Relaxed point defects in RbKSi2 (I41/acd)

Each is one defect in a periodic cell, named by the atoms that it adds and removes. Nearby atoms may have rearranged, and its site needn't be the most stable one. Unless it was free, the lattice is the bulk crystal's, which may come from another functional.

One K vacancy (K15Rb16Si32, net moment 0.5 μB), relaxed in r2SCAN:
63
Lattice="-10.8764 0 0 0 -10.8764 0 -10.8764 -10.8764 17.3496" pbc="T T T"
K -1.321 -4.113 -0.001
K -6.82 -1.387 0.119
Si -6.034 -6.487 0.773
Si -4.756 -4.441 0.79
Si -0.642 -9.852 0.898
Si -10.192 -1.002 0.902
Rb -2.82 -7.087 2.143
Rb -2.716 -1.666 2.159
Rb -8.028 -4.115 2.348
Rb -8.043 -9.075 2.377
Si -4.801 -10.069 3.441
Si -10.391 -6.417 3.429
Si -6.129 -12.056 3.523
Si -11.676 -4.397 3.477
K -9.557 -12.28 4.295
K -4.331 -4.331 4.337
K -12.28 -9.557 4.38
Si -4.397 -11.676 5.197
Si -6.417 -10.391 5.246
Si -12.056 -6.129 5.151
Si -10.069 -4.801 5.234
Rb -9.075 -8.043 6.298
Rb -4.115 -8.028 6.327
Rb -7.087 -13.696 6.532
Rb -12.542 -13.593 6.516
Si -9.852 -11.518 7.777
Si -11.879 -10.192 7.773
Si -15.317 -15.632 7.885
Si -6.487 -6.034 7.902
K -12.263 -6.82 8.556
K -9.57 -14.955 8.741
K -14.989 -12.197 8.676
K -6.807 -9.493 8.694
Si -11.515 -11.846 9.507
Si -10.195 -9.812 9.463
Si -6.078 -15.27 9.625
Si -15.667 -6.446 9.573
Rb -13.572 -14.715 10.841
Rb -8.149 -12.424 10.846
Rb -13.58 -9.269 10.812
Rb -8.162 -6.998 10.858
Si -11.509 -17.293 12.139
Si -10.193 -15.261 12.188
Si -15.645 -11.883 12.155
Si -16.956 -9.848 12.155
K -14.941 -17.641 12.99
K -17.641 -14.941 13.034
K -12.218 -12.218 13.012
K -9.514 -9.514 13.012
Si -15.261 -10.193 13.836
Si -9.848 -16.956 13.869
Si -11.883 -15.645 13.87
Si -17.293 -11.509 13.886
Rb -17.874 -19.039 15.167
Rb -12.424 -19.025 15.178
Rb -20.145 -13.58 15.213
Rb -14.715 -13.572 15.183
Si -15.27 -16.955 16.399
Si -17.322 -15.667 16.452
Si -11.846 -11.515 16.518
Si -20.689 -21.072 16.562
K -14.955 -20.447 17.283
K -20.369 -17.683 17.331
